Relaxed point defects in Ti3Si (P63/mmc)

Each is one defect in a periodic cell, named by the atoms that it adds and removes. Nearby atoms may have rearranged, and its site needn't be the most stable one. Unless it was free, the lattice is the bulk crystal's, which may come from another functional.

One Ti vacancy (Si12Ti35, net moment 1.3 μB), relaxed in r2SCAN:
47
Lattice="8.4444 4.8754 0 -8.4444 4.8754 0 28.148 0 9.0044" pbc="T T T"
Ti 4.131 1.049 1.126
Si -0.077 3.195 1.127
Si 5.707 3.195 1.124
Ti 8.452 3.21 1.124
Ti -1.331 5.643 1.129
Ti 6.961 5.643 1.123
Ti 1.427 5.728 1.127
Ti 4.203 5.728 1.125
Ti 9.943 5.924 1.125
Ti 5.622 8.086 1.127
Si 2.815 8.19 1.126
Ti 4.231 3.922 3.256
Ti 9.84 8.796 3.263
Si 8.452 1.578 3.362
Ti 11.26 1.653 3.373
Ti 6.973 3.985 3.4
Ti 9.895 4.008 3.379
Ti 12.635 4.009 3.383
Ti 15.539 3.984 3.411
Si 5.618 6.462 3.363
Ti 8.419 6.474 3.384
Si 11.264 6.459 3.424
Ti 14.098 6.475 3.398
Ti 18.333 0.822 5.631
Si 16.889 3.222 5.628
Ti 19.71 3.192 5.583
Si 22.496 3.214 5.616
Ti 18.241 5.678 5.601
Ti 21.178 5.654 5.6
Ti 23.889 5.697 5.625
Ti 16.889 8.035 5.628
Si 19.726 8.089 5.64
Ti 14.068 3.192 5.673
Ti 12.599 5.654 5.656
Ti 15.537 5.678 5.654
Ti 18.239 3.984 7.844
Si 22.514 6.459 7.831
Si 25.325 1.578 7.894
Ti 22.518 1.653 7.882
Ti 21.143 4.009 7.873
Ti 23.883 4.008 7.876
Ti 26.804 3.985 7.855
Ti 19.68 6.475 7.858
Ti 25.359 6.474 7.872
Si 28.159 6.462 7.893
Ti 29.547 3.922 7.999
Ti 23.938 8.796 7.993

One Si vacancy (Si11Ti36), relaxed in r2SCAN:
47
Lattice="8.4444 4.8754 0 -8.4444 4.8754 0 28.148 0 9.0044" pbc="T T T"
Ti 4.197 0.827 1.126
Ti 2.885 3.178 1.126
Ti 8.444 3.222 1.126
Si 5.63 3.25 1.127
Ti 4.247 5.702 1.126
Ti 6.94 5.663 1.126
Ti 9.949 5.663 1.125
Ti -1.38 5.785 1.126
Ti 1.38 5.785 1.125
Si 2.815 8.126 1.124
Ti 5.559 8.054 1.125
Si 8.447 1.603 3.359
Ti 11.287 1.678 3.388
Ti 7.011 4.002 3.386
Ti 9.884 4.012 3.388
Ti 15.51 4.036 3.367
Ti 4.288 4.071 3.386
Ti 12.607 4.06 3.388
Si 5.647 6.514 3.359
Ti 8.453 6.538 3.367
Si 11.238 6.509 3.359
Ti 14.034 6.553 3.386
Ti 9.815 8.927 3.367
Ti 18.335 0.835 5.628
Ti 14.074 3.205 5.628
Ti 19.695 3.19 5.605
Si 16.889 3.25 5.607
Si 22.518 3.25 5.628
Ti 15.538 5.711 5.605
Ti 18.257 5.71 5.628
Ti 23.878 5.725 5.605
Si 19.704 8.126 5.648
Ti 12.61 5.711 5.65
Ti 21.159 5.725 5.65
Ti 16.897 8.065 5.65
Si 25.354 1.634 7.896
Ti 22.559 1.678 7.869
Ti 18.264 4.012 7.868
Ti 21.137 4.002 7.869
Ti 29.527 4.036 7.889
Ti 23.86 4.071 7.869
Ti 26.778 4.051 7.889
Ti 19.695 6.538 7.889
Si 22.501 6.514 7.896
Si 28.145 6.478 7.896
Ti 25.305 6.553 7.868
Ti 23.985 8.936 7.868
